Relaxed structures from a DFT study of CH3C(O)2N adsorbed on Cu(111)

They can include metastable forms and reference structures, such as a clean host or a free molecule. Learned potentials proposed many of the starting structures, and made any amorphous part.

A slab (C2Cu64H3NO2), relaxed in rev-vdW-DF2 with the first 32 atoms held:
72
Lattice="10.2041 0 0 -5.102 8.837 0 0 0 22.5" pbc="T T F"
Cu 1.276 0.736 6
Cu 3.826 0.736 6
Cu 6.378 0.736 6
Cu 8.929 0.736 6
Cu 0 2.946 6
Cu 2.551 2.946 6
Cu 5.102 2.946 6
Cu 7.653 2.946 6
Cu -1.276 5.155 6
Cu 1.275 5.155 6
Cu 3.826 5.155 6
Cu 6.378 5.155 6
Cu -2.551 7.364 6
Cu 0 7.364 6
Cu 2.551 7.364 6
Cu 5.102 7.364 6
Cu 0 0 8.083
Cu 2.551 0 8.083
Cu 5.102 0 8.083
Cu 7.653 0 8.083
Cu -1.276 2.209 8.083
Cu 1.275 2.209 8.083
Cu 3.826 2.209 8.083
Cu 6.378 2.209 8.083
Cu -2.551 4.418 8.083
Cu 0 4.418 8.083
Cu 2.551 4.418 8.083
Cu 5.102 4.418 8.083
Cu -3.827 6.628 8.083
Cu -1.276 6.628 8.083
Cu 1.276 6.628 8.083
Cu 3.826 6.628 8.083
Cu 2.531 1.49 10.133
Cu -1.296 3.691 10.148
Cu 6.354 3.693 10.144
Cu 2.527 5.844 10.083
Cu -2.574 5.907 10.147
Cu 1.203 8.135 10.09
Cu 3.861 8.147 10.076
Cu -0.038 1.483 10.182
Cu 5.101 1.48 10.191
Cu 7.633 1.461 10.199
Cu 1.246 3.71 10.183
Cu 3.806 3.711 10.187
Cu -0.014 5.906 10.182
Cu 5.061 5.915 10.192
Cu -3.859 8.11 10.181
Cu -1.286 8.101 10.182
Cu 2.547 7.386 11.835
Cu 1.268 0.769 12.211
Cu 3.784 0.771 12.217
Cu -0.029 2.967 12.205
Cu 2.525 2.952 12.216
Cu 5.08 2.964 12.219
Cu 7.624 2.98 12.198
Cu -1.331 5.155 12.194
Cu 6.367 5.159 12.198
Cu -2.577 7.382 12.206
Cu 8.946 0.777 12.331
Cu 3.806 5.135 12.335
Cu 5.116 7.412 12.315
Cu 6.327 0.777 12.355
Cu 1.248 5.116 12.37
Cu -0.076 7.416 12.362
N 1.411 6.753 13.347
O 3.768 6.737 13.667
O 2.594 8.783 13.696
C 2.53 7.392 14.084
C 2.387 7.283 15.591
H 2.342 6.226 15.882
H 1.469 7.792 15.911
H 3.255 7.758 16.065

A slab (C2Cu64H3NO2), relaxed in rev-vdW-DF2 with the first 32 atoms held:
72
Lattice="10.2041 0 0 -5.102 8.837 0 0 0 22.5" pbc="T T F"
Cu 1.276 0.736 6
Cu 3.826 0.736 6
Cu 6.378 0.736 6
Cu 8.929 0.736 6
Cu 0 2.946 6
Cu 2.551 2.946 6
Cu 5.102 2.946 6
Cu 7.653 2.946 6
Cu -1.276 5.155 6
Cu 1.275 5.155 6
Cu 3.826 5.155 6
Cu 6.378 5.155 6
Cu -2.551 7.364 6
Cu 0 7.364 6
Cu 2.551 7.364 6
Cu 5.102 7.364 6
Cu 0 0 8.083
Cu 2.551 0 8.083
Cu 5.102 0 8.083
Cu 7.653 0 8.083
Cu -1.276 2.209 8.083
Cu 1.275 2.209 8.083
Cu 3.826 2.209 8.083
Cu 6.378 2.209 8.083
Cu -2.551 4.418 8.083
Cu 0 4.418 8.083
Cu 2.551 4.418 8.083
Cu 5.102 4.418 8.083
Cu -3.827 6.628 8.083
Cu -1.276 6.628 8.083
Cu 1.276 6.628 8.083
Cu 3.826 6.628 8.083
Cu 5.086 1.488 10.148
Cu 1.247 3.687 10.129
Cu 3.805 3.691 10.14
Cu 6.37 3.686 10.116
Cu -2.572 5.897 10.148
Cu 2.53 5.904 10.141
Cu 5.084 5.906 10.14
Cu 3.808 8.123 10.129
Cu 0.011 1.466 10.19
Cu 2.534 1.475 10.16
Cu 7.621 1.476 10.158
Cu -1.294 3.709 10.158
Cu -0.028 5.92 10.176
Cu -3.837 8.114 10.159
Cu -1.291 8.11 10.187
Cu 1.237 8.111 10.176
Cu 8.891 0.759 12.21
Cu 3.822 0.924 12.213
Cu -0.038 2.967 12.21
Cu 2.509 3.017 12.178
Cu 5.095 3.016 12.166
Cu 7.626 2.961 12.201
Cu 1.276 5.141 12.182
Cu 6.313 5.126 12.166
Cu 3.796 5.173 12.214
Cu -2.717 7.274 12.212
Cu 2.563 7.371 12.182
Cu 5.019 7.365 12.178
Cu 6.38 0.773 12.263
Cu -1.306 5.135 12.264
Cu 0.096 7.31 12.289
Cu 1.186 0.788 12.421
N -2.515 8.815 13.377
O -1.374 6.822 13.755
O -0.219 8.821 13.758
C -1.44 8.194 14.177
C -1.64 8.305 15.67
H 3.423 0.526 15.96
H -2.578 7.812 15.956
H -0.798 7.816 16.178

A slab (C2Cu64H3NO2), relaxed in rev-vdW-DF2 with the first 32 atoms held:
72
Lattice="10.2041 0 0 -5.102 8.837 0 0 0 22.5" pbc="T T F"
Cu 1.276 0.736 6
Cu 3.826 0.736 6
Cu 6.378 0.736 6
Cu 8.929 0.736 6
Cu 0 2.946 6
Cu 2.551 2.946 6
Cu 5.102 2.946 6
Cu 7.653 2.946 6
Cu -1.276 5.155 6
Cu 1.275 5.155 6
Cu 3.826 5.155 6
Cu 6.378 5.155 6
Cu -2.551 7.364 6
Cu 0 7.364 6
Cu 2.551 7.364 6
Cu 5.102 7.364 6
Cu 0 0 8.083
Cu 2.551 0 8.083
Cu 5.102 0 8.083
Cu 7.653 0 8.083
Cu -1.276 2.209 8.083
Cu 1.275 2.209 8.083
Cu 3.826 2.209 8.083
Cu 6.378 2.209 8.083
Cu -2.551 4.418 8.083
Cu 0 4.418 8.083
Cu 2.551 4.418 8.083
Cu 5.102 4.418 8.083
Cu -3.827 6.628 8.083
Cu -1.276 6.628 8.083
Cu 1.276 6.628 8.083
Cu 3.826 6.628 8.083
Cu 7.629 1.483 10.126
Cu 1.257 3.695 10.149
Cu 3.804 3.698 10.147
Cu -2.572 5.841 10.071
Cu 2.532 5.899 10.15
Cu -3.891 8.146 10.081
Cu -1.25 8.155 10.083
Cu -0.009 1.482 10.176
Cu 2.532 1.463 10.212
Cu 5.066 1.486 10.177
Cu -1.293 3.704 10.178
Cu 6.348 3.704 10.177
Cu -0.044 5.914 10.212
Cu 5.106 5.91 10.22
Cu 1.241 8.099 10.178
Cu 3.817 8.094 10.177
Cu -2.577 7.355 11.837
Cu 6.369 0.753 12.194
Cu 8.878 0.754 12.196
Cu 7.623 2.916 12.192
Cu -0.015 2.957 12.205
Cu 2.525 2.967 12.217
Cu 5.062 2.959 12.201
Cu 1.263 5.159 12.218
Cu 3.791 5.161 12.221
Cu 2.521 7.366 12.214
Cu 1.242 0.767 12.325
Cu 3.81 0.769 12.338
Cu 5.052 7.375 12.348
Cu -1.266 5.122 12.381
Cu 6.313 5.114 12.406
Cu -0.008 7.378 12.355
N -2.567 6.102 13.373
O -3.757 8.134 13.702
O -1.394 8.136 13.728
C -2.57 7.392 14.107
C -2.593 7.203 15.613
H -3.491 6.643 15.904
H -1.698 6.652 15.929
H -2.605 8.19 16.093

A slab (C2Cu64H3NO2), relaxed in rev-vdW-DF2 with the first 32 atoms held:
72
Lattice="10.2041 0 0 -5.102 8.837 0 0 0 22.5" pbc="T T F"
Cu 1.276 0.736 6
Cu 3.826 0.736 6
Cu 6.378 0.736 6
Cu 8.929 0.736 6
Cu 0 2.946 6
Cu 2.551 2.946 6
Cu 5.102 2.946 6
Cu 7.653 2.946 6
Cu -1.276 5.155 6
Cu 1.275 5.155 6
Cu 3.826 5.155 6
Cu 6.378 5.155 6
Cu -2.551 7.364 6
Cu 0 7.364 6
Cu 2.551 7.364 6
Cu 5.102 7.364 6
Cu 0 0 8.083
Cu 2.551 0 8.083
Cu 5.102 0 8.083
Cu 7.653 0 8.083
Cu -1.276 2.209 8.083
Cu 1.275 2.209 8.083
Cu 3.826 2.209 8.083
Cu 6.378 2.209 8.083
Cu -2.551 4.418 8.083
Cu 0 4.418 8.083
Cu 2.551 4.418 8.083
Cu 5.102 4.418 8.083
Cu -3.827 6.628 8.083
Cu -1.276 6.628 8.083
Cu 1.276 6.628 8.083
Cu 3.826 6.628 8.083
Cu -0.036 1.494 10.149
Cu 2.517 1.5 10.128
Cu -1.298 3.687 10.142
Cu 3.808 3.69 10.128
Cu 6.354 3.686 10.134
Cu -2.563 5.903 10.138
Cu -0.01 5.891 10.148
Cu -3.86 8.121 10.137
Cu -1.29 8.12 10.119
Cu 5.117 1.464 10.182
Cu 7.626 1.459 10.221
Cu 1.255 3.74 10.191
Cu 2.517 5.905 10.166
Cu 5.086 5.922 10.153
Cu 1.277 8.114 10.179
Cu 3.81 8.116 10.159
Cu -0.129 7.406 12.135
Cu 1.274 0.789 12.184
Cu 3.748 0.782 12.179
Cu -0.021 3.003 12.191
Cu 2.52 2.977 12.207
Cu 5.075 2.968 12.2
Cu 7.619 2.977 12.203
Cu -1.33 5.148 12.188
Cu 3.835 5.108 12.164
Cu 6.373 5.151 12.192
Cu -2.582 7.379 12.155
Cu 2.62 7.364 12.226
Cu 8.94 0.863 12.319
Cu 5.167 7.334 12.264
Cu 6.286 0.782 12.411
Cu 1.256 5.15 12.438
O 3.975 8.19 13.415
N 1.131 6.8 13.458
O 6.233 0.093 14.337
C 1.244 7.667 14.486
C 1.565 7.14 15.856
H 2.664 7.091 15.934
H 1.165 6.13 16.002
H 1.194 7.827 16.625

A slab (C2Cu64H3NO2), relaxed in rev-vdW-DF2 with the first 32 atoms held:
72
Lattice="10.2041 0 0 -5.102 8.837 0 0 0 22.5" pbc="T T F"
Cu 1.276 0.736 6
Cu 3.826 0.736 6
Cu 6.378 0.736 6
Cu 8.929 0.736 6
Cu 0 2.946 6
Cu 2.551 2.946 6
Cu 5.102 2.946 6
Cu 7.653 2.946 6
Cu -1.276 5.155 6
Cu 1.275 5.155 6
Cu 3.826 5.155 6
Cu 6.378 5.155 6
Cu -2.551 7.364 6
Cu 0 7.364 6
Cu 2.551 7.364 6
Cu 5.102 7.364 6
Cu 0 0 8.083
Cu 2.551 0 8.083
Cu 5.102 0 8.083
Cu 7.653 0 8.083
Cu -1.276 2.209 8.083
Cu 1.275 2.209 8.083
Cu 3.826 2.209 8.083
Cu 6.378 2.209 8.083
Cu -2.551 4.418 8.083
Cu 0 4.418 8.083
Cu 2.551 4.418 8.083
Cu 5.102 4.418 8.083
Cu -3.827 6.628 8.083
Cu -1.276 6.628 8.083
Cu 1.276 6.628 8.083
Cu 3.826 6.628 8.083
Cu -0.036 1.494 10.149
Cu 2.517 1.5 10.128
Cu -1.298 3.687 10.142
Cu 3.808 3.691 10.128
Cu 6.353 3.686 10.134
Cu -2.563 5.903 10.138
Cu -0.01 5.891 10.147
Cu -3.861 8.121 10.137
Cu -1.291 8.12 10.118
Cu 5.116 1.464 10.182
Cu 7.626 1.459 10.221
Cu 1.255 3.739 10.191
Cu 2.517 5.906 10.166
Cu 5.086 5.922 10.153
Cu 1.276 8.114 10.178
Cu 3.809 8.116 10.16
Cu -0.13 7.405 12.133
Cu 1.273 0.789 12.184
Cu 3.748 0.782 12.178
Cu -0.021 3.002 12.191
Cu 2.52 2.977 12.207
Cu 5.074 2.969 12.2
Cu 7.619 2.977 12.203
Cu -1.331 5.148 12.188
Cu 3.834 5.109 12.164
Cu 6.372 5.151 12.192
Cu -2.583 7.379 12.155
Cu 2.618 7.365 12.229
Cu 8.939 0.862 12.32
Cu 5.165 7.334 12.265
Cu 6.287 0.782 12.411
Cu 1.254 5.149 12.437
O 3.972 8.19 13.416
N 1.131 6.799 13.457
O 6.22 0.092 14.335
C 1.22 7.666 14.487
C 1.5 7.136 15.866
H 1.092 6.128 15.997
H 2.595 7.086 15.979
H 1.107 7.823 16.624
